Relaxed structures from a DFT study of a free-standing (110) film of 8 cation layers cut from monoclinic (P21/c) Hf0.5Zr0.5O2; Hf and Zr in alternate planes, with 3 × (O replaced by 2 F) on each face per 38 Å² cell

They can include metastable forms, forms that only their symmetry keeps from distorting, and reference structures, such as a clean host or a free molecule. Many lattices were held, and may come from another functional. Learned potentials proposed many of the starting structures, and made any amorphous part.

A film (12 F, 8 Hf, 26 O and 8 Zr atoms), relaxed in r2SCAN+rVV10:
54
Lattice="5.2694 0 0 -0.8172 7.2492 0 0 0 30.5" pbc="T T F"
F 4.563 4.107 6.993
F 4.643 0.095 7.243
F 2.514 3.271 8.565
F 2.565 0.842 8.807
Zr 4.426 3.971 8.866
Hf 4.604 0.295 9.111
O 0.106 2.168 9.09
O -0.22 5.901 9.252
F 2.584 5.723 9.396
Zr 1.92 2.211 10.392
F 0.886 4.078 10.465
O 3.584 3.431 10.781
Hf 1.097 6.159 10.807
O 0.678 0.533 10.947
O 3.306 0.525 11.012
O -0.28 5.518 12.355
O 2.357 5.575 12.381
O 1.879 2.664 12.466
Zr 4.573 0.059 12.643
Hf 3.645 3.831 12.76
O 4.538 2.04 13.157
O 1.108 0.324 13.792
Zr 1.107 5.725 14.151
Hf 1.047 2.309 14.307
O -0.183 4.075 14.515
O 2.918 6.892 14.463
O 2.454 3.983 14.567
O 2.342 1.848 15.981
O 4.98 1.765 16.026
O 1.08 6.221 16.125
Zr 3.746 3.555 16.243
Hf 3.677 0.14 16.428
O 3.709 5.553 16.761
O 0.29 3.842 17.385
Zr 1.136 2.028 17.787
Hf 0.203 5.811 17.921
O 2.953 3.184 18.11
O 2.431 0.256 18.192
O 5.059 0.333 18.201
O 1.456 5.299 19.543
O 4.111 5.313 19.574
O 1.224 2.436 19.771
Zr 2.857 6.923 19.792
F 3.908 1.803 20.136
Hf 2.888 3.668 20.145
F 2.182 0.222 21.197
O 4.218 7.216 21.314
O 4.687 3.693 21.458
Zr 0.195 5.566 21.483
Hf 0.384 1.904 21.631
F 2.381 5.177 21.662
F 2.219 2.745 21.974
F 0.276 5.705 23.352
F 0.267 1.743 23.507

A film (12 F, 8 Hf, 26 O and 8 Zr atoms), relaxed in r2SCAN+rVV10:
54
Lattice="5.2694 0 0 -0.8172 7.2492 0 0 0 30.5" pbc="T T F"
F -0.054 4.088 7.003
F 4.411 0.026 7.184
F 2.759 3.128 8.59
F 2.42 0.73 8.808
Zr 4.625 3.965 8.779
O 0.069 2.054 9.033
Hf 4.488 0.242 9.057
O -0.264 5.945 9.169
F 2.583 5.637 9.363
O 0.844 4.014 10.337
Zr 1.752 2.192 10.351
Hf 1.061 6.042 10.727
F 3.602 3.478 10.806
O 0.655 0.492 10.957
O 3.296 0.486 10.962
O -0.318 5.502 12.359
O 2.337 5.546 12.367
O 1.948 2.645 12.464
Zr 4.543 0.061 12.572
Hf 3.645 3.867 12.867
O 4.572 2.072 13.076
O 1.065 0.323 13.798
Zr 1.086 5.756 14.119
Hf 1.046 2.303 14.27
O 2.882 6.924 14.425
O -0.194 4.073 14.517
O 2.452 3.993 14.578
O 4.969 1.768 16.01
O 2.331 1.852 15.97
O 1.082 6.207 16.112
Zr 3.741 3.549 16.263
Hf 3.668 0.137 16.398
O 3.713 5.559 16.737
O 0.277 3.839 17.39
Zr 1.127 2.023 17.775
Hf 0.2 5.815 17.907
O 2.939 3.188 18.108
O 2.428 0.257 18.172
O 5.055 0.333 18.187
O 1.45 5.302 19.532
O 4.102 5.313 19.563
O 1.218 2.432 19.763
Zr 2.851 6.925 19.774
F 3.9 1.805 20.123
Hf 2.876 3.669 20.144
F 2.176 0.217 21.183
O 4.208 7.217 21.3
O 4.677 3.693 21.449
Zr 0.185 5.568 21.47
Hf 0.373 1.903 21.621
F 2.365 5.168 21.658
F 2.211 2.738 21.969
F 0.259 5.709 23.339
F 0.251 1.738 23.497

A film (12 F, 8 Hf, 26 O and 8 Zr atoms), relaxed in r2SCAN+rVV10:
54
Lattice="5.2694 0 0 -0.8172 7.2492 0 0 0 30.6" pbc="T T F"
F 0.554 4.447 6.994
F 4.759 0.013 7.359
F 3.123 3.902 8.277
Zr -0.263 4.045 8.633
F 2.856 1.536 8.871
O 0.26 2.101 9.098
F 2.043 6.26 9.089
Hf 4.54 0.327 9.211
O -0.568 5.836 9.605
O 1.133 4.105 10.338
Zr 1.828 2.233 10.526
F 3.729 3.386 10.909
Hf 1.068 6.056 10.884
O 3.284 0.465 11.093
O 0.672 0.558 11.063
O -0.289 5.504 12.513
O 2.362 5.545 12.497
O 1.965 2.685 12.594
Zr 4.563 0.057 12.696
Hf 3.686 3.871 12.966
O 4.59 2.066 13.207
O 1.096 0.325 13.918
Zr 1.123 5.756 14.268
Hf 1.07 2.31 14.38
O -0.155 4.067 14.645
O 2.909 6.938 14.551
O 2.494 3.994 14.702
O 2.354 1.843 16.072
O 4.999 1.776 16.122
O 1.148 6.172 16.267
Zr 3.763 3.568 16.407
Hf 3.715 0.11 16.546
O 3.789 5.566 16.839
O 0.261 3.808 17.594
Zr 1.151 1.991 17.78
Hf 0.255 5.819 18.096
O 2.878 3.222 18.218
O 2.473 0.293 18.301
O 5.121 0.354 18.286
O 1.482 5.344 19.707
O 4.141 5.371 19.664
F 1.239 2.397 19.871
Zr 2.911 7.06 19.984
O 3.976 1.872 20.33
Hf 3.06 3.706 20.292
F 2.201 0.326 21.35
O 4.296 7.199 21.497
O 4.72 3.824 21.614
Zr 0.325 5.629 21.652
Hf 0.228 1.936 21.797
F 2.504 5.309 21.78
F 2.024 2.924 22.029
F 0.485 5.763 23.522
F 5.009 1.808 23.606

A film (12 F, 8 Hf, 26 O and 8 Zr atoms), relaxed in r2SCAN+rVV10:
54
Lattice="5.2694 0 0 -0.8172 7.2492 0 0 0 30.6" pbc="T T F"
F 0.53 4.461 7.015
F 4.755 0.016 7.38
F 3.105 3.907 8.311
Zr -0.278 4.056 8.657
F 2.847 1.539 8.886
O 0.251 2.113 9.115
F 2.037 6.269 9.11
Hf 4.534 0.337 9.23
O -0.578 5.846 9.631
O 1.123 4.116 10.357
Zr 1.822 2.246 10.54
F 3.726 3.396 10.925
Hf 1.063 6.067 10.905
O 3.28 0.477 11.112
O 0.667 0.57 11.08
O -0.292 5.515 12.531
O 2.359 5.556 12.515
O 1.958 2.701 12.605
Zr 4.561 0.066 12.713
Hf 3.681 3.883 12.981
O 4.582 2.073 13.228
O 1.111 0.34 13.92
Zr 1.12 5.767 14.295
Hf 1.068 2.319 14.393
O 2.931 6.918 14.58
O 2.488 4 14.72
O -0.162 4.081 14.661
O 2.356 1.846 16.088
O 5 1.784 16.113
O 1.12 6.197 16.289
Zr 3.767 3.565 16.412
Hf 3.722 0.111 16.565
O 3.75 5.547 16.915
O 0.285 3.821 17.578
Zr 1.137 1.99 17.781
Hf 0.233 5.821 18.133
O 2.459 0.284 18.307
O 5.115 0.372 18.261
O 2.967 3.162 18.251
O 1.525 5.24 19.648
F 1.231 2.511 19.826
O 4.158 5.495 19.838
Zr 2.709 7.073 20.02
Hf 3.125 3.678 20.292
O 4.017 1.759 20.376
O 1.776 0.255 21.079
O 4.83 3.731 21.54
Hf 0.38 1.814 21.727
Zr 0.326 5.597 21.669
F 2.41 5.228 21.829
F 3.931 7.121 21.884
F 2.159 2.838 21.982
F 0.309 5.763 23.544
F 0.115 1.792 23.585

A film (12 F, 8 Hf, 26 O and 8 Zr atoms), relaxed in r2SCAN+rVV10:
54
Lattice="5.2694 0 0 -0.8172 7.2492 0 0 0 30.4" pbc="T T F"
F 4.557 4.124 7.004
F 4.65 0.11 7.256
F 2.516 3.285 8.577
F 2.569 0.855 8.818
Zr 4.429 3.987 8.878
Hf 4.608 0.31 9.124
O 0.109 2.183 9.101
O -0.216 5.916 9.264
F 2.588 5.737 9.41
Zr 1.922 2.225 10.401
F 0.89 4.093 10.477
O 3.589 3.444 10.791
Hf 1.099 6.174 10.819
O 0.68 0.548 10.958
O 3.308 0.54 11.025
O -0.276 5.532 12.366
O 2.362 5.59 12.391
O 1.882 2.681 12.474
Zr 4.576 0.072 12.655
Hf 3.652 3.847 12.768
O 4.539 2.053 13.172
O 1.116 0.339 13.795
Zr 1.114 5.742 14.163
Hf 1.056 2.322 14.311
O -0.176 4.088 14.522
O 2.929 6.9 14.477
O 2.461 4.001 14.573
O 4.99 1.769 16.043
O 2.351 1.859 15.972
O 1.086 6.243 16.136
Zr 3.757 3.571 16.24
Hf 3.686 0.145 16.446
O 3.711 5.559 16.789
O 0.311 3.856 17.37
Zr 1.141 2.034 17.776
Hf 0.231 5.812 17.943
O 2.956 3.178 18.094
O 2.458 0.294 18.205
O 5.096 0.325 18.221
O 1.495 5.378 19.55
O 4.19 5.267 19.631
O 1.195 2.534 19.76
Zr 2.931 7.002 19.823
Hf 2.939 3.57 20.119
O 3.979 1.824 20.293
F 2.186 0.277 21.257
Zr 0.349 5.604 21.437
O 4.299 7.112 21.386
Hf 0.375 1.792 21.563
F 4.698 3.744 21.632
F 2.489 5.228 21.629
F 2.092 2.869 21.991
F 0.431 5.583 23.314
F -0.083 1.86 23.396

A film (12 F, 8 Hf, 26 O and 8 Zr atoms), relaxed in r2SCAN+rVV10:
54
Lattice="5.2694 0 0 -0.8172 7.2492 0 0 0 30.4" pbc="T T F"
F 4.574 4.11 7.014
F 4.655 0.099 7.268
F 2.527 3.274 8.587
F 2.577 0.843 8.831
Zr 4.438 3.976 8.888
Hf 4.616 0.298 9.136
O 0.119 2.172 9.113
O -0.207 5.905 9.277
F 2.597 5.726 9.423
Zr 1.931 2.215 10.414
F 0.899 4.082 10.487
O 3.598 3.435 10.803
Hf 1.109 6.163 10.833
O 0.69 0.538 10.971
O 3.319 0.529 11.037
O -0.266 5.523 12.379
O 2.371 5.582 12.406
O 1.89 2.673 12.485
Zr 4.588 0.063 12.667
Hf 3.659 3.838 12.779
O 4.547 2.043 13.185
O 1.133 0.332 13.805
Zr 1.122 5.733 14.184
Hf 1.065 2.314 14.326
O -0.17 4.082 14.535
O 2.951 6.878 14.495
O 2.469 3.99 14.587
O 4.999 1.768 16.04
O 2.358 1.853 15.995
O 1.087 6.235 16.155
Zr 3.767 3.562 16.252
Hf 3.704 0.136 16.455
O 3.707 5.539 16.835
O 0.328 3.855 17.374
Zr 1.14 2.036 17.792
Hf 0.231 5.806 17.976
O 3.027 3.124 18.126
O 2.451 0.275 18.199
O 5.094 0.335 18.214
O 1.56 5.271 19.501
O 1.216 2.582 19.761
O 4.214 5.371 19.754
Zr 2.807 7.027 19.816
Hf 2.989 3.545 20.136
O 4.038 1.73 20.321
O 1.866 0.179 20.998
Hf 0.502 1.687 21.534
Zr 0.393 5.586 21.45
F 4.773 3.664 21.598
F 2.418 5.079 21.69
F 3.986 7.028 21.708
F 2.216 2.733 21.976
F 0.306 5.631 23.329
F 0.138 1.78 23.386
